Relaxed structures from a DFT study of cyclo[C(CH(CH2)(CH3))CHCC(CH3)(O)CHCH] adsorbed on Ru(10-15)

They can include metastable forms and reference structures, such as a clean host or a free molecule. Learned potentials proposed many of the starting structures, and made any amorphous part.

A slab (C10H12ORu100), relaxed in rev-vdW-DF2 with the first 50 atoms held:
123
Lattice="14.2115 0 0 -6.4626 11.9131 0 0 0 25" pbc="T T F"
Ru 7.378 0.919 6
Ru 6.086 3.301 6
Ru 4.793 5.684 6
Ru 3.501 8.067 6
Ru 2.208 10.449 6
Ru 0.273 0.148 6.134
Ru -1.02 2.53 6.134
Ru -2.312 4.913 6.134
Ru -3.605 7.296 6.134
Ru -4.897 9.678 6.134
Ru 4.793 1.058 6.803
Ru 3.501 3.441 6.803
Ru 2.208 5.824 6.803
Ru 0.916 8.206 6.803
Ru -0.377 10.589 6.803
Ru 11.899 0.287 6.937
Ru 10.607 2.67 6.937
Ru 9.314 5.053 6.937
Ru 8.022 7.435 6.937
Ru 6.729 9.818 6.937
Ru 2.208 1.198 7.607
Ru 0.916 3.581 7.607
Ru -0.377 5.963 7.607
Ru -1.669 8.346 7.607
Ru -2.962 10.729 7.607
Ru 9.314 0.427 7.741
Ru 8.022 2.81 7.741
Ru 6.729 5.192 7.741
Ru 5.437 7.575 7.741
Ru 4.144 9.957 7.741
Ru -0.377 1.338 8.411
Ru -1.669 3.72 8.411
Ru -2.962 6.103 8.411
Ru -4.254 8.485 8.411
Ru -5.547 10.868 8.411
Ru 6.729 0.567 8.544
Ru 5.437 2.949 8.544
Ru 4.144 5.332 8.544
Ru 2.852 7.714 8.544
Ru 1.559 10.097 8.544
Ru 11.25 1.477 9.214
Ru 9.957 3.86 9.214
Ru 8.665 6.242 9.214
Ru 7.372 8.625 9.214
Ru 6.08 11.008 9.214
Ru 4.144 0.706 9.348
Ru 2.852 3.089 9.348
Ru 1.559 5.471 9.348
Ru 0.267 7.854 9.348
Ru -1.026 10.237 9.348
Ru 8.677 1.614 10.02
Ru 7.379 4.006 10.004
Ru 6.094 6.393 10.048
Ru 4.81 8.77 10.03
Ru 3.502 11.147 10.007
Ru 1.565 0.846 10.115
Ru 0.28 3.23 10.111
Ru -1.017 5.616 10.11
Ru -2.312 8.004 10.118
Ru -3.605 10.377 10.119
Ru 6.065 1.749 10.799
Ru 4.762 4.117 10.78
Ru 3.487 6.525 10.8
Ru 2.2 8.915 10.803
Ru 0.918 11.281 10.79
Ru 13.169 0.979 10.933
Ru 11.876 3.364 10.936
Ru 10.597 5.739 10.942
Ru 9.322 8.128 10.933
Ru 8.007 10.513 10.938
Ru 3.452 1.884 11.638
Ru 2.168 4.266 11.632
Ru 0.889 6.647 11.636
Ru -0.4 9.032 11.645
Ru -1.718 11.424 11.641
Ru 10.588 1.109 11.743
Ru 9.331 3.489 11.694
Ru 5.404 10.665 11.742
Ru 7.993 5.863 11.792
Ru 6.667 8.26 11.823
Ru 0.869 2.01 12.335
Ru -0.419 4.399 12.326
Ru -1.669 6.795 12.335
Ru -4.297 11.565 12.344
Ru -2.991 9.196 12.352
Ru 7.968 1.239 12.498
Ru 6.656 3.636 12.496
Ru 4.046 8.406 12.477
Ru 2.812 10.766 12.473
Ru 5.328 6.006 12.554
Ru 12.576 2.203 13.088
Ru 11.36 4.595 13.097
Ru 10.033 6.961 13.07
Ru 8.752 9.364 13.072
Ru 7.403 11.756 13.084
Ru 5.511 1.386 13.248
Ru 4.095 3.772 13.245
Ru 2.8 6.208 13.234
Ru 1.583 8.574 13.237
Ru 0.275 10.902 13.214
C 8.304 6.163 13.876
O 7.189 8.357 13.904
C 8.134 4.74 14.124
H 9.044 4.118 14.186
H 8.215 1.546 14.421
C 6.911 4.151 14.607
C 5.927 6.491 14.589
C 7.32 7.092 14.593
C 7.09 1.579 14.711
C 5.774 5.071 14.677
H 5.171 7.113 15.084
H 4.862 4.694 15.192
H 7.03 0.72 15.412
C 6.905 2.903 15.494
H 5.895 2.852 15.939
C 7.794 7.4 16.017
H 8.784 7.883 15.982
H 8.951 3.038 16.262
H 7.083 8.073 16.516
C 7.918 3.025 16.645
H 7.881 6.47 16.599
H 7.756 3.949 17.222
H 7.824 2.17 17.33

A slab (C10H12ORu100), relaxed in rev-vdW-DF2 with the first 50 atoms held:
123
Lattice="14.2115 0 0 -6.4626 11.9131 0 0 0 25" pbc="T T F"
Ru 7.378 0.919 6
Ru 6.086 3.301 6
Ru 4.793 5.684 6
Ru 3.501 8.067 6
Ru 2.208 10.449 6
Ru 0.273 0.148 6.134
Ru -1.02 2.53 6.134
Ru -2.312 4.913 6.134
Ru -3.605 7.296 6.134
Ru -4.897 9.678 6.134
Ru 4.793 1.058 6.803
Ru 3.501 3.441 6.803
Ru 2.208 5.824 6.803
Ru 0.916 8.206 6.803
Ru -0.377 10.589 6.803
Ru 11.899 0.287 6.937
Ru 10.607 2.67 6.937
Ru 9.314 5.053 6.937
Ru 8.022 7.435 6.937
Ru 6.729 9.818 6.937
Ru 2.208 1.198 7.607
Ru 0.916 3.581 7.607
Ru -0.377 5.963 7.607
Ru -1.669 8.346 7.607
Ru -2.962 10.729 7.607
Ru 9.314 0.427 7.741
Ru 8.022 2.81 7.741
Ru 6.729 5.192 7.741
Ru 5.437 7.575 7.741
Ru 4.144 9.957 7.741
Ru -0.377 1.338 8.411
Ru -1.669 3.72 8.411
Ru -2.962 6.103 8.411
Ru -4.254 8.485 8.411
Ru -5.547 10.868 8.411
Ru 6.729 0.567 8.544
Ru 5.437 2.949 8.544
Ru 4.144 5.332 8.544
Ru 2.852 7.714 8.544
Ru 1.559 10.097 8.544
Ru 11.25 1.477 9.214
Ru 9.957 3.86 9.214
Ru 8.665 6.242 9.214
Ru 7.372 8.625 9.214
Ru 6.08 11.008 9.214
Ru 4.144 0.706 9.348
Ru 2.852 3.089 9.348
Ru 1.559 5.471 9.348
Ru 0.267 7.854 9.348
Ru -1.026 10.237 9.348
Ru 8.676 1.618 10.008
Ru 7.37 4.003 10.012
Ru 6.087 6.391 10.01
Ru 4.803 8.778 10.03
Ru 1.563 0.846 10.115
Ru 0.279 3.227 10.119
Ru -1.018 5.613 10.11
Ru -2.309 8.002 10.112
Ru -3.601 10.378 10.116
Ru 3.513 11.157 10.05
Ru 6.068 1.758 10.787
Ru 4.785 4.137 10.795
Ru 3.499 6.516 10.801
Ru 2.201 8.898 10.801
Ru 0.882 11.29 10.777
Ru 13.19 0.995 10.932
Ru 11.881 3.369 10.944
Ru 10.587 5.738 10.937
Ru 9.293 8.123 10.935
Ru 8.011 10.508 10.937
Ru 3.463 1.881 11.629
Ru 2.185 4.266 11.642
Ru 0.885 6.653 11.637
Ru -0.412 9.021 11.637
Ru -1.7 11.422 11.639
Ru 9.297 3.532 11.7
Ru 7.988 5.872 11.749
Ru 6.718 8.245 11.737
Ru 10.564 1.121 11.805
Ru 5.387 10.614 11.823
Ru -0.389 4.433 12.336
Ru -1.715 6.786 12.328
Ru -3.014 9.164 12.336
Ru -4.282 11.543 12.342
Ru 0.903 2.015 12.35
Ru 7.955 1.249 12.507
Ru 6.649 3.636 12.475
Ru 5.394 6.005 12.476
Ru 4.079 8.339 12.479
Ru 2.772 10.724 12.55
Ru 12.609 2.228 13.068
Ru 11.337 4.633 13.098
Ru 9.994 6.961 13.087
Ru 8.727 9.332 13.085
Ru 7.454 11.757 13.07
Ru 4.177 3.82 13.229
Ru 2.889 6.167 13.232
Ru 1.568 8.482 13.236
Ru 0.222 10.898 13.237
Ru 5.434 1.409 13.277
C 11.017 1.201 13.886
O 5.761 10.975 13.901
C 9.746 1.847 14.139
H 9.719 2.948 14.218
C 8.57 1.158 14.6
C 3.503 10.954 14.586
C 4.779 11.778 14.595
C 2.233 11.612 14.66
H 3.598 9.979 15.08
H 7.611 2.951 15.185
H 1.419 11.054 15.172
C 6.132 1.404 15.27
C 7.568 1.885 15.489
H 5.979 0.39 15.694
H 5.423 2.071 15.798
C 11.758 0.08 16.021
H 12.704 0.642 15.992
H 5.467 11.024 16.512
H 11.026 0.657 16.607
C 7.989 1.794 16.967
H 8.999 2.206 17.121
H 7.987 0.746 17.311
H 7.288 2.359 17.6

A slab (C10H12ORu100), relaxed in rev-vdW-DF2 with the first 50 atoms held:
123
Lattice="14.2115 0 0 -6.4626 11.9131 0 0 0 25" pbc="T T F"
Ru 7.378 0.919 6
Ru 6.086 3.301 6
Ru 4.793 5.684 6
Ru 3.501 8.067 6
Ru 2.208 10.449 6
Ru 0.273 0.148 6.134
Ru -1.02 2.53 6.134
Ru -2.312 4.913 6.134
Ru -3.605 7.296 6.134
Ru -4.897 9.678 6.134
Ru 4.793 1.058 6.803
Ru 3.501 3.441 6.803
Ru 2.208 5.824 6.803
Ru 0.916 8.206 6.803
Ru -0.377 10.589 6.803
Ru 11.899 0.287 6.937
Ru 10.607 2.67 6.937
Ru 9.314 5.053 6.937
Ru 8.022 7.435 6.937
Ru 6.729 9.818 6.937
Ru 2.208 1.198 7.607
Ru 0.916 3.581 7.607
Ru -0.377 5.963 7.607
Ru -1.669 8.346 7.607
Ru -2.962 10.729 7.607
Ru 9.314 0.427 7.741
Ru 8.022 2.81 7.741
Ru 6.729 5.192 7.741
Ru 5.437 7.575 7.741
Ru 4.144 9.957 7.741
Ru -0.377 1.338 8.411
Ru -1.669 3.72 8.411
Ru -2.962 6.103 8.411
Ru -4.254 8.485 8.411
Ru -5.547 10.868 8.411
Ru 6.729 0.567 8.544
Ru 5.437 2.949 8.544
Ru 4.144 5.332 8.544
Ru 2.852 7.714 8.544
Ru 1.559 10.097 8.544
Ru 11.25 1.477 9.214
Ru 9.957 3.86 9.214
Ru 8.665 6.242 9.214
Ru 7.372 8.625 9.214
Ru 6.08 11.008 9.214
Ru 4.144 0.706 9.348
Ru 2.852 3.089 9.348
Ru 1.559 5.471 9.348
Ru 0.267 7.854 9.348
Ru -1.026 10.237 9.348
Ru 8.667 1.608 10.008
Ru 7.379 4.003 10
Ru 6.095 6.395 10.047
Ru 4.813 8.77 10.033
Ru 3.502 11.147 10.009
Ru 1.565 0.846 10.115
Ru 0.281 3.23 10.11
Ru -1.014 5.618 10.109
Ru -2.311 8.006 10.117
Ru -3.607 10.38 10.114
Ru 6.083 1.745 10.789
Ru 4.755 4.125 10.775
Ru 3.486 6.528 10.8
Ru 2.2 8.913 10.804
Ru 0.911 11.289 10.793
Ru 13.168 0.978 10.934
Ru 11.875 3.364 10.937
Ru 10.602 5.737 10.941
Ru 9.32 8.129 10.932
Ru 8.006 10.509 10.941
Ru 3.459 1.883 11.649
Ru 2.167 4.265 11.636
Ru 0.892 6.648 11.639
Ru 10.584 1.109 11.741
Ru 9.328 3.485 11.69
Ru -0.402 9.04 11.651
Ru 5.406 10.663 11.744
Ru -1.704 11.42 11.652
Ru 8.002 5.857 11.787
Ru 6.666 8.249 11.838
Ru 0.873 2.009 12.332
Ru -0.419 4.399 12.324
Ru -1.662 6.8 12.333
Ru -2.996 9.206 12.349
Ru -4.301 11.559 12.346
Ru 7.955 1.252 12.528
Ru 6.65 3.613 12.459
Ru 5.334 5.993 12.537
Ru 4.048 8.411 12.481
Ru 2.805 10.772 12.475
Ru 12.578 2.201 13.088
Ru 11.372 4.599 13.102
Ru 10.055 6.974 13.062
Ru 8.735 9.349 13.08
Ru 7.402 11.756 13.085
Ru 4.078 3.775 13.241
Ru 2.81 6.216 13.237
Ru 1.58 8.579 13.235
Ru 0.29 10.926 13.238
Ru 5.42 1.399 13.251
C 8.363 6.137 13.878
O 7.188 8.293 13.92
H 9.181 4.108 14.077
C 8.249 4.709 14.065
C 7.056 4.045 14.527
C 8.143 1.723 14.637
C 5.981 6.351 14.587
C 7.348 7.02 14.598
C 5.894 4.92 14.655
H 9.168 2.118 14.754
H 6.066 2.239 15.115
H 5.202 6.917 15.113
H 8.112 0.779 15.21
C 7.109 2.691 15.229
H 4.997 4.492 15.159
C 7.805 7.328 16.027
H 8.781 7.839 16.004
H 7.072 7.976 16.529
H 7.914 6.394 16.601
C 7.29 2.864 16.749
H 8.28 3.305 16.952
H 6.52 3.527 17.173
H 7.235 1.893 17.261

A slab (C10H12ORu100), relaxed in rev-vdW-DF2 with the first 50 atoms held:
123
Lattice="14.2115 0 0 -6.4626 11.9131 0 0 0 25" pbc="T T F"
Ru 7.378 0.919 6
Ru 6.086 3.301 6
Ru 4.793 5.684 6
Ru 3.501 8.067 6
Ru 2.208 10.449 6
Ru 0.273 0.148 6.134
Ru -1.02 2.53 6.134
Ru -2.312 4.913 6.134
Ru -3.605 7.296 6.134
Ru -4.897 9.678 6.134
Ru 4.793 1.058 6.803
Ru 3.501 3.441 6.803
Ru 2.208 5.824 6.803
Ru 0.916 8.206 6.803
Ru -0.377 10.589 6.803
Ru 11.899 0.287 6.937
Ru 10.607 2.67 6.937
Ru 9.314 5.053 6.937
Ru 8.022 7.435 6.937
Ru 6.729 9.818 6.937
Ru 2.208 1.198 7.607
Ru 0.916 3.581 7.607
Ru -0.377 5.963 7.607
Ru -1.669 8.346 7.607
Ru -2.962 10.729 7.607
Ru 9.314 0.427 7.741
Ru 8.022 2.81 7.741
Ru 6.729 5.192 7.741
Ru 5.437 7.575 7.741
Ru 4.144 9.957 7.741
Ru -0.377 1.338 8.411
Ru -1.669 3.72 8.411
Ru -2.962 6.103 8.411
Ru -4.254 8.485 8.411
Ru -5.547 10.868 8.411
Ru 6.729 0.567 8.544
Ru 5.437 2.949 8.544
Ru 4.144 5.332 8.544
Ru 2.852 7.714 8.544
Ru 1.559 10.097 8.544
Ru 11.25 1.477 9.214
Ru 9.957 3.86 9.214
Ru 8.665 6.242 9.214
Ru 7.372 8.625 9.214
Ru 6.08 11.008 9.214
Ru 4.144 0.706 9.348
Ru 2.852 3.089 9.348
Ru 1.559 5.471 9.348
Ru 0.267 7.854 9.348
Ru -1.026 10.237 9.348
Ru 8.683 1.621 10.044
Ru 7.378 3.999 10.018
Ru 6.081 6.383 10.007
Ru 4.788 8.76 10.005
Ru 3.496 11.173 10.022
Ru 1.565 0.851 10.114
Ru 0.272 3.233 10.122
Ru -1.02 5.609 10.117
Ru -2.309 7.998 10.119
Ru -3.597 10.382 10.118
Ru 6.069 1.746 10.789
Ru 4.782 4.138 10.805
Ru 3.495 6.52 10.794
Ru 2.201 8.889 10.805
Ru 0.903 11.285 10.803
Ru 10.582 5.755 10.929
Ru 9.291 8.126 10.946
Ru 7.999 10.516 10.94
Ru 13.18 0.974 10.952
Ru 11.902 3.362 10.955
Ru 2.191 4.266 11.636
Ru 0.886 6.653 11.639
Ru -0.407 9.034 11.648
Ru -1.696 11.414 11.649
Ru 3.476 1.877 11.653
Ru 7.979 5.901 11.71
Ru 6.703 8.248 11.716
Ru 5.434 10.627 11.68
Ru 9.245 3.526 11.751
Ru 10.6 1.104 11.9
Ru 0.899 2.054 12.34
Ru -0.388 4.42 12.345
Ru -1.7 6.777 12.339
Ru -3.019 9.153 12.338
Ru -4.297 11.548 12.325
Ru 6.647 3.628 12.472
Ru 5.386 5.998 12.474
Ru 4.086 8.358 12.474
Ru 2.8 10.713 12.477
Ru 7.994 1.2 12.584
Ru 11.299 4.635 13.1
Ru 10.021 6.988 13.088
Ru 8.678 9.35 13.105
Ru 7.478 11.683 13.107
Ru 5.481 1.414 13.242
Ru 12.675 2.214 13.184
Ru 4.176 3.803 13.24
Ru 2.894 6.183 13.234
Ru 1.589 8.55 13.24
Ru 0.281 10.939 13.245
C 9.631 1.518 13.831
O 9.406 3.958 13.794
C 10.59 0.48 14.104
H 3.778 11.33 14.219
H 5.848 9.791 14.259
C 9.811 2.82 14.601
C 6.671 10.435 14.62
C 11.864 0.723 14.832
C 11.275 3.124 14.895
H 7.383 9.757 15.152
C 12.141 2.05 15.27
H 11.43 4.059 15.466
H 7.899 2.683 15.595
C 6.138 11.514 15.568
H 12.982 2.223 15.948
C 8.958 2.806 15.869
H 13.462 0.083 16.064
H 4.368 10.401 16.225
H 9.082 3.755 16.412
H 9.256 1.972 16.523
C 5.235 10.917 16.667
H 5.798 10.18 17.257
H 4.866 11.701 17.346
